Relaxed crystal structures

TiMn3 (Fm-3m), relaxed in r2SCAN:
{"group": "Fm-3m", "cell": {"a": 6.129}, "sites": [["Mn", "4a", 0, 0, 0], ["Mn", "8c", 0.25, 0.25, 0.25], ["Ti", "4b", 0.5, 0.5, 0.5]]}

Mn3P (I4mm), relaxed in r2SCAN:
{"group": "I4mm", "cell": {"a": 3.783, "c": 7.176}, "sites": [["Mn", "2a", 0, 0, 0], ["Mn", "4b", 0, 0.5, 0.2386], ["P", "2a", 0, 0, 0.4795]]}
